Relaxed structures: F-43m CuCl(110) on P42/mnm TiO2(110)

3 cells of CuCl(110) on 3 of TiO2(110), with [1-1-2] along [1-10]; the film is strained by −0.6% and −3.9% in the plane and +2.7% along its normal. The learned potential PET-MAD placed the film on the substrate, for up to three pairs of terminations. DFT then relaxed up to 6 Å on each side of the interface, with the rest of the substrate held and the rest of the film rigid, and the same atoms of each slab alone.

The interface (36 Cl, 36 Cu, 72 O and 36 Ti atoms), relaxed in r2SCAN+rVV10:
180
Lattice="0 6.4877 0 -8.8722 0 0 0 0 56" pbc="T T F"
O -8.862 6.484 6.948
O -5.905 6.484 6.948
O -2.947 6.484 6.948
Ti -7.375 0.003 8.01
Ti -4.418 0.003 8.01
Ti -1.461 0.003 8.01
O -7.389 2.026 8.076
O -4.431 2.026 8.076
O -1.474 2.026 8.076
O -7.388 4.46 8.082
O -4.43 4.46 8.082
O -1.473 4.46 8.082
Ti -8.869 3.245 8.404
Ti -5.911 3.245 8.404
Ti -2.954 3.245 8.404
O -5.915 0.003 9.487
O -2.957 0.003 9.487
O 0 0.003 9.487
O -5.915 3.242 10.201
O -2.957 3.242 10.201
O 0 3.242 10.201
Ti -8.861 6.487 11.338
Ti -5.903 6.487 11.338
Ti -2.946 6.487 11.338
O -7.394 1.298 11.448
O -4.436 1.298 11.448
O -1.479 1.298 11.448
O -7.394 5.187 11.447
O -4.437 5.187 11.447
O -1.48 5.187 11.447
Ti -7.394 3.243 11.559
Ti -4.437 3.243 11.559
Ti -1.479 3.243 11.559
O -5.915 3.244 12.735
O -2.957 3.244 12.735
O 0 3.244 12.735
O -5.915 0 13.439
O -2.957 0 13.439
O 0 0 13.439
Ti -7.394 0 14.709
Ti -4.436 0 14.709
Ti -1.479 0 14.709
O -7.394 1.974 14.709
O -4.436 1.974 14.709
O -1.479 1.974 14.709
Ti -5.915 3.244 14.709
Ti -2.957 3.244 14.709
Ti 0 3.244 14.709
O -7.394 4.514 14.709
O -4.436 4.514 14.709
O -1.479 4.514 14.709
O -5.915 0 15.979
O -2.957 0 15.979
O 0 0 15.979
O -5.915 3.244 16.683
O -2.957 3.244 16.683
O 0 3.244 16.683
Ti -5.915 0 17.953
Ti -2.957 0 17.953
Ti 0 0 17.953
O -7.394 1.27 17.953
O -4.436 1.27 17.953
O -1.479 1.27 17.953
Ti -7.394 3.244 17.953
Ti -4.436 3.244 17.953
Ti -1.479 3.244 17.953
O -7.394 5.218 17.953
O -4.436 5.218 17.953
O -1.479 5.218 17.953
O -5.915 3.244 19.222
O -2.957 3.244 19.222
O 0 3.244 19.222
O -5.915 0 19.927
O -2.957 0 19.927
O 0 0 19.927
Ti -7.392 0.028 21.117
Ti -4.434 0.022 21.135
Ti -1.485 0.025 21.124
O -7.399 1.955 21.204
O -4.432 1.952 21.199
O -1.475 1.956 21.205
O -7.386 4.535 21.2
O -4.434 4.532 21.209
O -1.488 4.534 21.194
Ti -5.915 3.261 21.262
Ti -2.957 3.26 21.268
Ti -0.003 3.272 21.258
O -5.917 0.005 22.479
O -2.952 0.004 22.497
O -0.011 6.473 22.478
O -5.904 3.22 23.16
O -2.95 3.228 23.177
O -0.009 3.287 23.154
Ti -5.927 0.025 24.29
Ti -0.007 0.012 24.279
Ti -2.97 6.44 24.316
O -7.402 1.25 24.476
Ti -7.398 3.269 24.523
O -4.452 5.24 24.498
O -4.447 1.215 24.606
O -1.486 1.21 24.599
Ti -4.425 3.222 24.561
Ti -1.479 3.225 24.582
O -1.48 5.247 24.613
O -7.405 5.279 24.602
O -8.841 3.147 25.668
O -2.968 3.223 25.73
O -5.914 3.335 25.719
Cu -5.837 4.202 27.408
Cl -3.948 5.797 27.446
Cl -7.01 0.713 27.509
Cu -8.346 2.428 27.488
Cu -3.105 3.622 27.653
Cl -0.887 3.904 28.273
Cu -6.261 2.241 28.958
Cl -3.939 2.338 29.364
Cl -1.054 0.532 29.458
Cl -6.667 4.504 29.521
Cu -3.22 6.241 29.509
Cu -0.072 5.075 30.161
Cu -3.09 3.787 30.858
Cu -8.847 0.894 31.338
Cu -6.634 5.844 31.333
Cl -6.711 1.608 31.38
Cl -4.009 5.747 31.548
Cl -0.936 3.488 31.617
Cu -3.217 0.4 33.379
Cl -0.906 0.445 33.378
Cu -6.175 2.563 33.379
Cl -3.863 2.608 33.378
Cu -0.26 4.725 33.379
Cl -6.821 4.771 33.378
Cl -6.821 1.527 35.314
Cu -0.26 1.482 35.315
Cu -3.217 3.644 35.315
Cl -0.906 3.689 35.314
Cu -6.175 5.807 35.315
Cl -3.863 5.852 35.314
Cl -0.906 0.445 37.249
Cl -3.863 2.608 37.249
Cl -6.821 4.771 37.249
Cu -3.217 0.4 37.25
Cu -6.175 2.563 37.25
Cu -0.26 4.725 37.25
Cl -6.821 1.527 39.185
Cu -0.26 1.482 39.186
Cu -3.217 3.644 39.186
Cl -0.906 3.689 39.185
Cu -6.175 5.807 39.186
Cl -3.863 5.852 39.185
Cu -3.217 0.4 41.121
Cl -0.906 0.445 41.12
Cu -6.175 2.563 41.121
Cl -3.863 2.608 41.12
Cu -0.26 4.725 41.121
Cl -6.821 4.771 41.12
Cl -6.821 1.527 43.056
Cu -0.26 1.482 43.057
Cu -3.217 3.644 43.057
Cl -0.906 3.689 43.056
Cu -6.175 5.807 43.057
Cl -3.863 5.852 43.056
Cl -1.026 0.254 44.792
Cl -3.983 2.416 44.792
Cl -6.94 4.579 44.792
Cu -3.274 0.322 45.37
Cu -6.231 2.485 45.37
Cu -0.316 4.647 45.37
Cl -7.066 1.035 46.84
Cl -1.151 3.198 46.84
Cl -4.109 5.361 46.84
Cu -0.645 0.75 46.959
Cu -3.602 2.913 46.959
Cu -6.56 5.075 46.959
Cu -3.068 0.549 47.943
Cu -6.025 2.712 47.943
Cu -0.111 4.874 47.943
Cl -1.101 0.111 49.042
Cl -4.058 2.274 49.042
Cl -7.016 4.437 49.042

The strained slab of F-43m CuCl(110) alone (36 Cl and 36 Cu atoms), relaxed in r2SCAN+rVV10:
72
Lattice="0 6.4877 0 -8.8722 0 0 0 0 35.84" pbc="T T F"
Cl -7.056 1.17 7.101
Cl -1.134 3.343 7.093
Cl -4.106 5.484 7.101
Cu -0.165 1.601 8.184
Cu -3.109 3.751 8.19
Cu -6.072 5.927 8.2
Cu -6.613 1.803 9.185
Cu -0.694 3.945 9.185
Cu -3.647 6.103 9.184
Cl -4.155 2.087 9.299
Cl -7.113 4.257 9.306
Cl -1.194 6.419 9.296
Cu -0.369 1.393 10.759
Cu -3.331 3.544 10.766
Cu -6.277 5.702 10.778
Cl -6.987 1.317 11.347
Cl -1.077 3.486 11.35
Cl -4.026 5.644 11.35
Cu -3.262 0.387 13.083
Cl -0.95 0.432 13.082
Cu -6.219 2.549 13.083
Cl -3.908 2.595 13.082
Cu -0.304 4.712 13.083
Cl -6.865 4.757 13.082
Cl -6.865 1.513 15.018
Cu -0.304 1.468 15.019
Cu -3.262 3.631 15.019
Cl -0.95 3.676 15.018
Cu -6.219 5.793 15.019
Cl -3.908 5.838 15.018
Cu -3.262 0.387 16.954
Cl -0.95 0.432 16.953
Cu -6.219 2.549 16.954
Cl -3.908 2.595 16.953
Cu -0.304 4.712 16.954
Cl -6.865 4.757 16.953
Cl -6.865 1.513 18.889
Cu -0.304 1.468 18.89
Cu -3.262 3.631 18.89
Cl -0.95 3.676 18.889
Cu -6.219 5.793 18.89
Cl -3.908 5.838 18.889
Cu -3.262 0.387 20.826
Cl -0.95 0.432 20.825
Cu -6.219 2.549 20.826
Cl -3.908 2.595 20.825
Cu -0.304 4.712 20.826
Cl -6.865 4.757 20.825
Cl -6.865 1.513 22.76
Cu -0.304 1.468 22.761
Cu -3.262 3.631 22.761
Cl -0.95 3.676 22.76
Cu -6.219 5.793 22.761
Cl -3.908 5.838 22.76
Cl -1.07 0.24 24.496
Cl -4.027 2.403 24.496
Cl -6.985 4.565 24.496
Cu -3.318 0.308 25.074
Cu -6.275 2.471 25.074
Cu -0.361 4.634 25.074
Cl -7.11 1.022 26.544
Cl -1.196 3.185 26.544
Cl -4.153 5.347 26.544
Cu -0.689 0.737 26.663
Cu -3.647 2.9 26.663
Cu -6.604 5.062 26.663
Cu -3.112 0.536 27.647
Cu -6.07 2.698 27.647
Cu -0.155 4.861 27.647
Cl -1.145 0.098 28.747
Cl -4.103 2.261 28.747
Cl -7.06 4.423 28.747
